Relaxed surfaces of Hf8C4N3 (C2/m)

Miller indices refer to the conventional cell with roughly a = 9.2 Å, b = 9.2 Å, c = 6.5 Å, beta = 134.8°. A slab's termination, or an adsorbate's site, needn't be the most stable one. Unless it was free, the lattice is the bulk crystal's, which may come from another functional.

A (010) slab with O added as an adsorbate (C8Hf16N6O), relaxed in r2SCAN with the first 15 atoms held:
31
Lattice="6.4808 0 0 -0.0204 6.4923 0 0 0 21.9366" pbc="T T F"
C 1.599 1.62 6.2
C 4.861 4.872 6.2
Hf 0 0 6.299
N 4.876 1.619 6.322
N 1.584 4.873 6.322
Hf 3.24 0 6.409
Hf -0.01 3.246 6.424
Hf 3.23 3.246 6.375
C 3.24 0 8.597
Hf 1.644 1.652 8.597
Hf 4.812 1.661 8.597
N -0.01 3.246 8.597
C 3.23 3.246 8.597
Hf 1.649 4.831 8.597
Hf 4.817 4.84 8.597
Hf 0 0 10.832
Hf 3.24 0 10.83
Hf -0.011 3.247 10.836
Hf 3.23 3.246 10.834
C 1.623 1.63 10.932
N 4.839 1.638 10.941
N 1.622 4.854 10.941
C 4.837 4.863 10.932
Hf 4.921 1.579 13.043
Hf 1.54 4.913 13.043
Hf 1.578 1.598 13.065
Hf 4.881 4.895 13.065
C 0 0.001 13.185
N 3.239 0.003 13.192
O 3.229 3.247 13.166
C 6.47 3.247 13.217

A (20-1) slab with O added as an adsorbate (C8Hf16N6O), relaxed in r2SCAN with the first 15 atoms held:
31
Lattice="6.4939 0 0 -0.0059 6.4939 0 0 0 21.914" pbc="T T F"
C 1.622 1.601 6.238
C 4.888 4.87 6.238
Hf 0.001 6.487 6.217
C 4.894 1.599 6.287
Hf 3.257 3.234 6.34
N 1.616 4.874 6.311
Hf 0.003 3.233 6.413
Hf 3.255 6.488 6.413
Hf 1.664 1.654 8.58
Hf 4.834 1.659 8.576
N 0.003 3.241 8.58
C 3.25 3.241 8.58
Hf 1.666 4.824 8.584
Hf 4.835 4.828 8.58
N 3.247 6.488 8.58
Hf 0.014 3.26 10.809
Hf 3.235 3.256 10.826
Hf 0.002 6.486 10.813
Hf 3.228 6.477 10.809
C 1.635 1.63 10.909
N 4.858 1.635 10.934
C 1.629 4.86 10.895
C 4.86 4.858 10.909
Hf 1.579 1.58 13.03
Hf 4.926 1.566 13.011
Hf 1.569 4.921 13.026
Hf 4.91 4.914 13.03
N 3.255 0.008 13.156
C 6.49 0.005 13.2
O 3.255 3.236 13.2
N 6.481 3.237 13.156

A (001) slab with O added as an adsorbate (C8Hf16N6O), relaxed in r2SCAN with the first 15 atoms held:
31
Lattice="6.4837 0 0 -0.0146 6.4836 0 0 0 21.9491" pbc="T T F"
N 1.625 1.629 6.239
C 4.84 4.851 6.213
N 4.848 1.63 6.285
Hf 3.238 3.245 6.338
N 1.619 4.852 6.285
Hf 6.467 3.247 6.423
Hf 3.232 6.474 6.423
Hf 6.461 6.476 6.397
C 0 0 8.605
C 3.242 0 8.605
Hf 1.589 1.592 8.604
Hf 4.896 1.584 8.605
C -0.007 3.242 8.605
Hf 1.573 4.899 8.605
Hf 4.881 4.892 8.605
Hf 0.018 0.019 10.829
Hf 3.231 0.015 10.847
Hf 0.007 3.232 10.847
Hf 3.228 3.236 10.85
C 1.615 1.619 10.94
N 4.876 1.607 10.966
N 1.595 4.88 10.966
N 4.871 4.882 10.981
Hf 1.647 1.652 13.092
Hf 4.819 1.667 13.076
Hf 1.656 4.823 13.077
Hf 4.825 4.836 13.076
O 6.462 6.479 13.12
C 3.25 0 13.244
C 3.243 3.252 13.151
C 6.475 3.252 13.244

A (010) slab with H added as an adsorbate (C8HHf16N6), relaxed in r2SCAN with the first 15 atoms held:
31
Lattice="6.4808 0 0 -0.0204 6.4923 0 0 0 21.9366" pbc="T T F"
C 1.599 1.62 6.2
C 4.861 4.872 6.2
Hf 0 0 6.299
N 4.876 1.619 6.322
N 1.584 4.873 6.322
Hf 3.24 0 6.409
Hf -0.01 3.246 6.424
Hf 3.23 3.246 6.375
C 3.24 0 8.597
Hf 1.644 1.652 8.597
Hf 4.812 1.661 8.597
N -0.01 3.246 8.597
C 3.23 3.246 8.597
Hf 1.649 4.831 8.597
Hf 4.817 4.84 8.597
Hf 3.24 0 10.842
Hf 3.23 3.246 10.816
Hf 0 0 10.861
C 1.614 1.623 10.905
N 4.857 1.622 10.9
Hf -0.01 3.246 10.859
N 1.603 4.87 10.9
C 4.847 4.869 10.905
Hf 4.923 1.56 13.048
H 3.23 3.246 13.038
Hf 1.537 4.932 13.048
Hf 1.565 1.576 13.077
Hf 4.895 4.917 13.077
C 0 0 13.163
N 3.24 0 13.222
C -0.01 3.246 13.243

A (010) slab with H added as an adsorbate (C8HHf16N6), relaxed in r2SCAN with the first 15 atoms held:
31
Lattice="6.4808 0 0 -0.0204 6.4923 0 0 0 21.9366" pbc="T T F"
C 1.599 1.62 6.2
C 4.861 4.872 6.2
Hf 0 0 6.299
N 4.876 1.619 6.322
N 1.584 4.873 6.322
Hf 3.24 0 6.409
Hf -0.01 3.246 6.424
Hf 3.23 3.246 6.375
C 3.24 0 8.597
Hf 1.644 1.652 8.597
Hf 4.812 1.661 8.597
N -0.01 3.246 8.597
C 3.23 3.246 8.597
Hf 1.649 4.831 8.597
Hf 4.817 4.84 8.597
Hf 3.233 3.241 10.82
Hf 3.242 0.002 10.852
Hf 6.479 0.008 10.87
C 1.616 1.624 10.921
N 4.853 1.624 10.919
Hf 6.47 3.226 10.865
N 1.599 4.872 10.903
C 4.851 4.872 10.902
Hf 1.531 4.918 13.039
Hf 1.618 1.587 13.128
Hf 4.86 1.582 13.106
Hf 4.892 4.905 13.066
C 6.458 6.489 13.138
N 3.212 6.365 13.174
C 6.467 3.239 13.25
H 3.265 2.301 14.247

A (010) slab with H added as an adsorbate (C8HHf16N6), relaxed in r2SCAN with the first 15 atoms held:
31
Lattice="6.4808 0 0 -0.0204 6.4923 0 0 0 21.9366" pbc="T T F"
C 0 0 6.239
N 3.24 0 6.209
C -0.01 3.246 6.187
Hf 1.58 1.588 6.343
Hf 4.881 4.904 6.343
Hf 4.907 1.573 6.368
Hf 1.554 4.92 6.368
Hf 0 0 8.493
C 1.615 1.623 8.545
N 4.855 1.623 8.545
Hf -0.01 3.246 8.524
N 1.605 4.869 8.545
C 4.845 4.869 8.545
Hf 3.24 0 8.566
Hf 3.23 3.246 8.597
Hf 1.644 1.646 10.811
Hf 4.812 1.652 10.797
Hf 1.649 4.841 10.797
Hf 4.816 4.846 10.811
C 3.24 0 10.885
N -0.01 3.246 10.911
C 3.23 3.246 10.868
Hf 3.24 0 13.026
Hf -0.01 3.246 13.016
N 4.876 1.619 13.085
Hf 3.23 3.246 13.07
N 1.585 4.873 13.085
C 1.604 1.625 13.158
C 4.856 4.867 13.158
Hf 0 0 13.444
H 0 0 15.3

A (20-1) slab with H added as an adsorbate (C8HHf16N6), relaxed in r2SCAN with the first 15 atoms held:
31
Lattice="6.4939 0 0 -0.0059 6.4939 0 0 0 21.914" pbc="T T F"
C 1.622 1.601 6.238
C 4.888 4.87 6.238
Hf 0.001 6.487 6.217
C 4.894 1.599 6.287
Hf 3.257 3.234 6.34
N 1.616 4.874 6.311
Hf 0.003 3.233 6.413
Hf 3.255 6.488 6.413
Hf 1.664 1.654 8.58
Hf 4.834 1.659 8.576
N 0.003 3.241 8.58
C 3.25 3.241 8.58
Hf 1.666 4.824 8.584
Hf 4.835 4.828 8.58
N 3.247 6.488 8.58
Hf 0.017 3.281 10.826
Hf 3.241 3.255 10.815
Hf 0.001 6.48 10.836
Hf 3.226 6.469 10.832
C 1.621 1.621 10.883
N 4.874 1.62 10.896
C 1.623 4.868 10.893
C 4.866 4.866 10.904
Hf 1.57 1.584 13.025
Hf 4.94 1.574 12.996
C 6.492 0.003 13.146
N 3.26 0.137 13.127
Hf 1.614 4.925 13.101
Hf 4.862 4.916 13.1
N 6.485 3.239 13.192
H 3.222 4.285 14.283

A (20-1) slab with H added as an adsorbate (C8HHf16N6), relaxed in r2SCAN with the first 15 atoms held:
31
Lattice="6.4939 0 0 -0.0059 6.4939 0 0 0 21.914" pbc="T T F"
C 1.622 1.601 6.238
C 4.888 4.87 6.238
Hf 0.001 6.487 6.217
C 4.894 1.599 6.287
Hf 3.257 3.234 6.34
N 1.616 4.874 6.311
Hf 0.003 3.233 6.413
Hf 3.255 6.488 6.413
Hf 1.664 1.654 8.58
Hf 4.834 1.659 8.576
N 0.003 3.241 8.58
C 3.25 3.241 8.58
Hf 1.666 4.824 8.584
Hf 4.835 4.828 8.58
N 3.247 6.488 8.58
Hf 0.014 3.261 10.825
Hf 3.241 3.25 10.803
Hf -0.001 6.489 10.84
Hf 3.227 6.477 10.825
C 1.624 1.623 10.89
N 4.869 1.623 10.903
C 1.619 4.87 10.88
C 4.866 4.868 10.89
Hf 4.926 1.567 13.025
H 3.256 3.235 13.008
Hf 1.568 1.575 13.052
Hf 1.555 4.934 13.05
Hf 4.914 4.924 13.052
N 3.252 0.011 13.175
C 6.486 0.008 13.168
N 6.48 3.242 13.175

A (001) slab with H added as an adsorbate (C8HHf16N6), relaxed in r2SCAN with the first 15 atoms held:
31
Lattice="6.4837 0 0 -0.0146 6.4836 0 0 0 21.9491" pbc="T T F"
N 1.625 1.629 6.239
C 4.84 4.851 6.213
N 4.848 1.63 6.285
Hf 3.238 3.245 6.338
N 1.619 4.852 6.285
Hf 6.467 3.247 6.423
Hf 3.232 6.474 6.423
Hf 6.461 6.476 6.397
C 0 0 8.605
C 3.242 0 8.605
Hf 1.589 1.592 8.604
Hf 4.896 1.584 8.605
C -0.007 3.242 8.605
Hf 1.573 4.899 8.605
Hf 4.881 4.892 8.605
Hf 0.013 0.013 10.81
Hf 3.231 0.02 10.868
C 1.62 1.624 10.91
N 4.865 1.621 10.916
Hf 0.013 3.231 10.867
Hf 3.231 3.238 10.872
N 1.611 4.869 10.916
N 4.859 4.87 10.927
H 0.001 0.002 13.059
Hf 1.681 1.685 13.099
Hf 4.805 1.691 13.069
Hf 1.68 4.809 13.069
Hf 4.805 4.816 13.069
C 3.249 3.256 13.151
C 3.258 0.004 13.265
C -0.004 3.259 13.265

A (001) slab with H added as an adsorbate (C8HHf16N6), relaxed in r2SCAN with the first 15 atoms held:
31
Lattice="6.4837 0 0 -0.0146 6.4836 0 0 0 21.9491" pbc="T T F"
C 3.256 0.001 6.181
C -0.007 3.256 6.181
Hf 1.659 1.663 6.33
C 3.248 3.255 6.267
Hf 4.824 1.669 6.36
Hf 1.658 4.828 6.36
Hf 4.825 4.836 6.362
Hf 3.23 0.018 8.547
C 1.62 1.624 8.547
N 4.862 1.624 8.547
Hf 0.01 3.23 8.547
Hf 3.235 3.242 8.489
N 1.613 4.866 8.547
N 4.855 4.866 8.547
Hf 0.006 0.006 8.605
Hf 1.59 1.593 10.813
Hf 4.893 1.587 10.804
Hf 1.576 4.896 10.804
Hf 4.878 4.889 10.808
C 6.472 3.243 10.893
C 3.228 6.479 10.893
C 6.468 6.482 10.867
Hf 6.467 3.243 13.028
Hf 3.231 6.476 13.028
N 1.617 1.621 13.134
N 4.848 1.627 13.124
N 1.618 4.85 13.124
Hf 6.46 6.473 13.05
C 4.841 4.851 13.181
Hf 3.236 3.246 13.407
H 3.134 3.14 15.262
